Relaxed structures: CuAu(101) on Y2Si2O7(111) (thortveitite structure)

The metal film is strained to fit the substrate, and the learned potential PET-MAD placed it. DFT then relaxed the substrate's upper half and the film's two nearest planes, with the rest of the film rigid.

The interface (40 Au, 40 Cu, 63 O, 18 Si and 18 Y atoms), relaxed in r2SCAN+rVV10:
179
Lattice="4.7687 7.7443 0 -12.1756 7.7443 0 0 0 28.487" pbc="T T F"
O -10.124 7.568 5.5
O -4.476 7.568 5.5
O 1.172 7.568 5.5
O -5.594 3.976 5.797
O 0.054 3.976 5.797
O -6.474 11.721 5.797
Y -3.905 5.251 6.072
Y 1.743 5.251 6.072
Y -4.784 12.995 6.072
O -1.197 1.606 6.3
O -7.724 9.35 6.3
O -2.076 9.35 6.3
Si -8.996 8.263 6.473
Si -3.348 8.263 6.473
Si 2.3 8.263 6.473
O -2.489 3.855 6.63
O -9.016 11.599 6.63
O -3.368 11.599 6.63
Si -1.007 3.266 6.777
O -8.102 6.92 6.782
O -2.454 6.92 6.782
O 3.194 6.92 6.782
Si -7.535 11.01 6.777
Si -1.887 11.01 6.777
Y -11.782 7.64 7.173
Y -6.134 7.64 7.173
Y -0.486 7.64 7.173
O -9.968 8.92 7.596
O -4.32 8.92 7.596
O 1.328 8.92 7.596
O -4.836 6.021 7.923
O 0.812 6.021 7.923
O -5.715 13.765 7.923
O -0.431 3.315 8.317
O -6.959 11.06 8.317
O -1.31 11.06 8.317
O -0.126 0.644 9.217
Y 1.426 2.353 9.202
O -6.653 8.388 9.217
O -1.005 8.388 9.217
Y -5.102 10.097 9.202
Y 0.546 10.097 9.202
Si -4.184 5.828 9.404
Si 1.464 5.828 9.404
Si -5.063 13.572 9.404
O -3.308 4.454 9.479
O 2.34 4.454 9.479
O -4.187 12.198 9.479
O -8.867 7.075 9.834
O -3.219 7.075 9.834
O 2.429 7.075 9.834
O -2.243 1.909 10.309
Si -7.881 8.29 10.287
Si -2.243 8.307 10.274
Si 3.421 8.286 10.288
O -8.777 9.652 10.299
O -3.146 9.659 10.298
Y -7.854 11.723 10.282
Y -2.204 11.751 10.258
Y -1.337 3.97 10.351
O -5.437 5.743 10.441
O 0.174 5.741 10.434
O -6.34 13.484 10.43
O -0.509 10.558 11.141
O -6.01 10.776 11.149
O 0.5 2.979 11.208
O -7.231 8.04 11.761
O -1.685 8.002 11.784
O 4.062 8.028 11.771
O -7.588 5.049 12.026
O -8.588 12.801 11.998
O -1.965 4.978 12.271
Y -5.833 6.474 12.508
Y -0.299 6.467 12.457
Y -6.832 14.151 12.503
O 1.728 6.968 12.731
Si -0.188 10.596 12.744
Si 0.794 2.985 12.824
O -9.558 6.941 12.762
Si -5.763 10.731 12.761
O -4.559 4.45 13.021
Si -8.647 5.634 13.093
Si 2.556 5.614 13.098
O -4.793 9.493 13.086
O 1.073 9.704 13.123
O 1.274 4.576 13.246
O -10.215 9.732 13.249
O -3.724 6.72 13.275
O -5.094 12.233 13.27
Si -3.136 5.199 13.382
O -7.179 10.576 13.496
O -0.575 2.707 13.614
Y -8.405 8.781 13.6
Y -2.923 8.774 13.57
Y 2.853 8.766 13.588
O -1.468 10.309 13.667
O -7.54 6.368 14.092
O 3.636 6.256 14.172
O -2.583 4.876 14.858
Au -1.062 7.031 15.996
Cu -1.172 4.018 16.069
Cu 3.671 6.366 16.186
Cu -1.293 9.633 16.17
Cu 1.333 2.512 16.297
Au 1.169 5.2 16.334
Cu -3.603 5.716 16.348
Au -10.833 7.577 16.287
Cu 1.319 7.894 16.334
Au -6.049 9.89 16.291
Au -8.481 11.404 16.319
Au -1.091 1.328 16.431
Au -3.613 2.748 16.398
Au -5.99 4.487 16.407
Au -8.431 6.044 16.398
Cu -6.001 7.245 16.407
Au -3.617 8.374 16.409
Cu -3.628 11.1 16.397
Cu -6.023 12.619 16.363
Cu -8.44 8.779 16.518
Au -0.099 3.125 18.462
Cu 2.321 4.221 18.513
Au -2.494 4.588 18.49
Cu -0.16 5.837 18.482
Au -4.899 6.185 18.541
Cu -9.818 6.542 18.531
Au 2.312 6.907 18.533
Cu -2.462 7.258 18.492
Au -0.14 8.489 18.52
Cu -7.426 10.412 18.532
Au -7.467 13.132 18.499
Cu -0.038 0.327 18.573
Cu -2.487 1.897 18.587
Cu -4.913 3.463 18.562
Cu -7.364 4.994 18.564
Au -7.395 7.68 18.611
Cu -5.015 8.897 18.557
Au -9.875 9.262 18.602
Au -2.55 10.008 18.561
Au -5.028 11.566 18.566
Cu 0.943 1.99 20.742
Cu -1.492 3.539 20.742
Au 0.917 4.701 20.742
Cu -3.927 5.088 20.742
Cu 3.327 5.862 20.742
Au -1.518 6.249 20.742
Cu -6.362 6.637 20.742
Cu 0.892 7.411 20.742
Au -3.953 7.798 20.742
Cu -8.798 8.186 20.742
Au 3.302 8.573 20.742
Cu -1.543 8.96 20.742
Au -6.388 9.347 20.742
Au 0.867 10.122 20.742
Cu -3.978 10.509 20.742
Au -8.823 10.896 20.742
Au -1.569 11.67 20.742
Cu -6.413 12.058 20.742
Au -4.004 13.219 20.742
Au -6.439 14.768 20.742
Au -0.529 2.352 22.958
Cu 1.881 3.514 22.958
Au -2.964 3.901 22.958
Cu -0.554 5.062 22.958
Au -5.399 5.45 22.958
Au 1.855 6.224 22.958
Cu -2.989 6.611 22.958
Au -7.834 6.998 22.958
Cu 4.265 7.386 22.958
Au -0.58 7.773 22.958
Cu -5.424 8.16 22.958
Au -10.269 8.547 22.958
Cu 1.83 8.935 22.958
Au -3.015 9.322 22.958
Cu -7.859 9.709 22.958
Cu -0.605 10.483 22.958
Au -5.45 10.871 22.958
Cu -3.04 12.032 22.958
Au -7.885 12.419 22.958
Cu -5.475 13.581 22.958

The substrate's slab alone (63 O, 18 Si and 18 Y atoms), relaxed in r2SCAN+rVV10:
99
Lattice="4.7687 7.7443 0 -12.1756 7.7443 0 0 0 28.487" pbc="T T F"
O -10.124 7.568 5.5
O -4.476 7.568 5.5
O 1.172 7.568 5.5
O -5.594 3.976 5.797
O 0.054 3.976 5.797
O -6.474 11.721 5.797
Y -3.905 5.251 6.072
Y 1.743 5.251 6.072
Y -4.784 12.995 6.072
O -1.197 1.606 6.3
O -7.724 9.35 6.3
O -2.076 9.35 6.3
Si -8.996 8.263 6.473
Si -3.348 8.263 6.473
Si 2.3 8.263 6.473
O -2.489 3.855 6.63
O -9.016 11.599 6.63
O -3.368 11.599 6.63
Si -1.007 3.266 6.777
O -8.102 6.92 6.782
O -2.454 6.92 6.782
O 3.194 6.92 6.782
Si -7.535 11.01 6.777
Si -1.887 11.01 6.777
Y -11.782 7.64 7.173
Y -6.134 7.64 7.173
Y -0.486 7.64 7.173
O -9.968 8.92 7.596
O -4.32 8.92 7.596
O 1.328 8.92 7.596
O -4.836 6.021 7.923
O 0.812 6.021 7.923
O -5.715 13.765 7.923
O -0.431 3.315 8.317
O -6.959 11.06 8.317
O -1.31 11.06 8.317
O -0.126 0.644 9.217
Y 1.426 2.353 9.202
O -6.653 8.388 9.217
O -1.005 8.388 9.217
Y -5.102 10.097 9.202
Y 0.546 10.097 9.202
Si -4.184 5.828 9.404
Si 1.464 5.828 9.404
Si -5.063 13.572 9.404
O -3.308 4.454 9.479
O 2.34 4.454 9.479
O -4.187 12.198 9.479
O -8.867 7.075 9.834
O -3.219 7.075 9.834
O 2.429 7.075 9.834
O -2.251 1.909 10.28
Y -1.33 3.967 10.317
Si -7.889 8.293 10.263
Si -2.242 8.294 10.263
Si 3.408 8.293 10.264
O -8.778 9.654 10.275
O -3.131 9.655 10.273
Y -7.856 11.711 10.316
Y -2.208 11.712 10.316
O -5.474 5.722 10.412
O 0.171 5.722 10.409
O -6.355 13.467 10.412
O 0.516 3.012 11.263
O -6.011 10.755 11.265
O -0.361 10.753 11.261
O -7.241 8.042 11.735
O -1.596 8.043 11.735
O 4.057 8.038 11.734
O -7.766 5.037 12.035
O -2.118 5.035 12.04
O -8.646 12.776 12.038
Y -6.001 6.378 12.486
Y -0.355 6.38 12.479
Y -6.882 14.12 12.486
O -9.649 7.046 12.735
O -3.998 7.045 12.741
O 1.648 7.044 12.724
Si -4.759 3.028 12.869
Si 0.895 3.029 12.869
Si -5.634 10.775 12.871
Si -8.766 5.719 13.117
Si -3.117 5.714 13.125
Si 2.527 5.717 13.115
O -9.973 9.94 13.216
O -4.335 9.928 13.225
O 1.305 9.923 13.233
O -4.401 4.655 13.319
O 1.248 4.658 13.323
O -5.274 12.402 13.323
Y -8.334 8.755 13.541
Y -2.689 8.751 13.549
Y 2.961 8.75 13.541
O -0.369 2.55 13.726
O -6.902 10.31 13.73
O -1.268 10.313 13.72
O -7.684 6.449 14.118
O -2.035 6.449 14.125
O 3.607 6.454 14.115

The strained film alone (40 Au and 40 Cu atoms), relaxed in r2SCAN+rVV10:
80
Lattice="4.7687 7.7443 0 -12.1756 7.7443 0 0 0 28.487" pbc="T T F"
Au -1.042 1.484 16.322
Au -3.481 3.024 16.323
Au -5.906 4.585 16.324
Au 1.331 5.35 16.323
Au -8.345 6.131 16.323
Au -1.095 6.913 16.322
Au -10.783 7.676 16.323
Au -3.529 8.455 16.322
Au -5.963 10.003 16.325
Au -8.397 11.552 16.324
Cu 1.39 2.68 16.4
Cu -1.076 4.244 16.405
Cu -3.476 5.785 16.396
Cu 3.762 6.556 16.4
Cu -5.919 7.332 16.397
Cu 1.337 8.097 16.395
Cu -8.355 8.88 16.395
Cu -1.108 9.662 16.387
Cu -3.533 11.206 16.397
Cu -5.967 12.751 16.398
Cu -0.058 0.349 18.522
Cu -2.491 1.899 18.522
Cu -4.925 3.447 18.523
Cu 2.326 4.22 18.52
Cu -7.362 4.994 18.522
Cu -0.104 5.767 18.529
Cu -9.797 6.543 18.522
Cu -2.543 7.319 18.521
Cu -4.977 8.866 18.522
Cu -7.414 10.416 18.522
Au -0.082 3.058 18.569
Au -2.516 4.61 18.567
Au -4.952 6.158 18.569
Au 2.3 6.933 18.573
Au -7.388 7.707 18.57
Au -0.132 8.481 18.571
Au -9.823 9.255 18.571
Au -2.567 10.03 18.569
Au -5.003 11.579 18.572
Au -7.439 13.128 18.569
Cu 0.943 1.99 20.742
Cu -1.492 3.539 20.742
Au 0.917 4.701 20.742
Cu -3.927 5.088 20.742
Cu 3.327 5.862 20.742
Au -1.518 6.249 20.742
Cu -6.362 6.637 20.742
Cu 0.892 7.411 20.742
Au -3.953 7.798 20.742
Cu -8.798 8.186 20.742
Au 3.302 8.573 20.742
Cu -1.543 8.96 20.742
Au -6.388 9.347 20.742
Au 0.867 10.122 20.742
Cu -3.978 10.509 20.742
Au -8.823 10.896 20.742
Au -1.569 11.67 20.742
Cu -6.413 12.058 20.742
Au -4.004 13.219 20.742
Au -6.439 14.768 20.742
Au -0.529 2.352 22.958
Cu 1.881 3.514 22.958
Au -2.964 3.901 22.958
Cu -0.554 5.062 22.958
Au -5.399 5.45 22.958
Au 1.855 6.224 22.958
Cu -2.989 6.611 22.958
Au -7.834 6.998 22.958
Cu 4.265 7.386 22.958
Au -0.58 7.773 22.958
Cu -5.424 8.16 22.958
Au -10.269 8.547 22.958
Cu 1.83 8.935 22.958
Au -3.015 9.322 22.958
Cu -7.859 9.709 22.958
Cu -0.605 10.483 22.958
Au -5.45 10.871 22.958
Cu -3.04 12.032 22.958
Au -7.885 12.419 22.958
Cu -5.475 13.581 22.958

The substrate's slab alone (63 O, 18 Si and 18 Y atoms), relaxed in r2SCAN+rVV10:
99
Lattice="4.7687 7.7443 0 -12.1756 7.7443 0 0 0 28.487" pbc="T T F"
O -10.124 7.568 5.5
O -4.476 7.568 5.5
O 1.172 7.568 5.5
O -5.594 3.976 5.797
O 0.054 3.976 5.797
O -6.474 11.721 5.797
Y -3.905 5.251 6.072
Y 1.743 5.251 6.072
Y -4.784 12.995 6.072
O -1.197 1.606 6.3
O -7.724 9.35 6.3
O -2.076 9.35 6.3
Si -8.996 8.263 6.473
Si -3.348 8.263 6.473
Si 2.3 8.263 6.473
O -2.489 3.855 6.63
O -9.016 11.599 6.63
O -3.368 11.599 6.63
Si -1.007 3.266 6.777
O -8.102 6.92 6.782
O -2.454 6.92 6.782
O 3.194 6.92 6.782
Si -7.535 11.01 6.777
Si -1.887 11.01 6.777
Y -11.782 7.64 7.173
Y -6.134 7.64 7.173
Y -0.486 7.64 7.173
O -9.968 8.92 7.596
O -4.32 8.92 7.596
O 1.328 8.92 7.596
O -4.836 6.021 7.923
O 0.812 6.021 7.923
O -5.715 13.765 7.923
O -0.431 3.315 8.317
O -6.959 11.06 8.317
O -1.31 11.06 8.317
O -0.126 0.644 9.217
Y 1.426 2.353 9.202
O -6.653 8.388 9.217
O -1.005 8.388 9.217
Y -5.102 10.097 9.202
Y 0.546 10.097 9.202
Si -4.184 5.828 9.404
Si 1.464 5.828 9.404
Si -5.063 13.572 9.404
O -3.308 4.454 9.479
O 2.34 4.454 9.479
O -4.187 12.198 9.479
O -8.867 7.075 9.834
O -3.219 7.075 9.834
O 2.429 7.075 9.834
O -2.248 1.915 10.242
O -8.775 9.659 10.242
O -3.127 9.659 10.242
Y -1.332 3.966 10.317
Si -7.893 8.297 10.257
Si -2.245 8.297 10.257
Si 3.403 8.297 10.257
Y -7.859 11.711 10.317
Y -2.211 11.711 10.317
O -5.472 5.724 10.413
O 0.176 5.724 10.413
O -6.351 13.468 10.413
O 0.511 3.015 11.279
O -6.016 10.76 11.279
O -0.368 10.76 11.279
O -7.243 8.05 11.73
O -1.595 8.05 11.73
O 4.053 8.05 11.73
O -7.774 5.075 12.021
O -2.126 5.075 12.021
O -8.653 12.82 12.021
Y -5.992 6.39 12.479
Y -0.344 6.39 12.479
Y -6.871 14.134 12.479
O -9.649 7.094 12.777
O -4 7.094 12.777
O 1.648 7.094 12.777
Si -4.655 3.042 12.861
Si 0.993 3.042 12.861
Si -5.534 10.786 12.861
O -3.241 2.346 13.105
Si -8.763 5.754 13.117
Si -3.115 5.754 13.117
Si 2.533 5.754 13.117
O -9.769 10.09 13.105
O -4.12 10.09 13.105
O -4.398 4.692 13.314
O 1.25 4.692 13.314
O -5.277 12.437 13.314
Y -8.263 8.772 13.565
Y -2.615 8.772 13.565
Y 3.033 8.772 13.565
O -0.162 2.436 13.8
O -6.689 10.18 13.8
O -1.041 10.18 13.8
O -7.663 6.458 14.118
O -2.015 6.458 14.118
O 3.633 6.458 14.118

The strained film alone (40 Au and 40 Cu atoms), relaxed in r2SCAN+rVV10:
80
Lattice="4.7687 7.7443 0 -12.1756 7.7443 0 0 0 28.487" pbc="T T F"
Au -1.342 1.93 16.395
Au -3.777 3.479 16.395
Au -6.212 5.027 16.395
Au 1.043 5.802 16.395
Au -8.647 6.576 16.395
Au -1.393 7.351 16.395
Au -11.082 8.125 16.395
Au -3.828 8.9 16.395
Au -6.263 10.448 16.395
Au -8.698 11.997 16.395
Cu 1.085 3.127 16.45
Cu -1.35 4.676 16.45
Cu -3.785 6.225 16.45
Cu 3.469 7 16.45
Cu -6.22 7.774 16.45
Cu 1.034 8.548 16.45
Cu -8.655 9.323 16.45
Cu -1.401 10.097 16.45
Cu -3.836 11.646 16.45
Cu -6.271 13.195 16.45
Cu -0.336 0.827 18.591
Cu -2.772 2.376 18.591
Au -0.361 3.541 18.631
Cu -5.207 3.925 18.591
Cu 2.048 4.699 18.591
Au -2.796 5.09 18.631
Cu -7.642 5.474 18.591
Cu -0.387 6.248 18.591
Au -5.231 6.639 18.631
Cu -10.077 7.022 18.591
Au 2.023 7.414 18.631
Cu -2.822 7.797 18.591
Au -7.666 8.188 18.631
Au -0.412 8.962 18.631
Cu -5.257 9.346 18.591
Au -10.102 9.737 18.631
Au -2.847 10.511 18.631
Cu -7.693 10.895 18.591
Au -5.282 12.06 18.631
Au -7.717 13.609 18.631
Au -1.709 1.364 20.805
Cu 0.7 2.526 20.805
Au -4.145 2.913 20.805
Cu -1.735 4.075 20.805
Au -6.58 4.462 20.805
Au 0.675 5.236 20.805
Cu -4.17 5.623 20.805
Au -9.015 6.011 20.805
Cu 3.085 6.398 20.805
Au -1.76 6.785 20.805
Cu -6.605 7.172 20.805
Au -11.45 7.56 20.805
Cu 0.649 7.947 20.805
Au -4.195 8.334 20.805
Cu -9.04 8.721 20.805
Cu -1.786 9.496 20.805
Au -6.63 9.883 20.805
Cu -4.221 11.044 20.805
Au -9.066 11.432 20.805
Cu -6.656 12.593 20.805
Au -0.771 2.888 23.021
Cu 1.638 4.049 23.021
Au -3.206 4.436 23.021
Cu -0.797 5.598 23.021
Au -5.642 5.985 23.021
Au 1.613 6.76 23.021
Cu -3.232 7.147 23.021
Au -8.077 7.534 23.021
Cu 4.023 7.921 23.021
Au -0.822 8.309 23.021
Cu -5.667 8.696 23.021
Au -10.512 9.083 23.021
Cu 1.588 9.47 23.021
Au -3.257 9.857 23.021
Cu -8.102 10.245 23.021
Cu -0.848 11.019 23.021
Au -5.692 11.406 23.021
Cu -3.283 12.568 23.021
Au -8.127 12.955 23.021
Cu -5.718 14.117 23.021
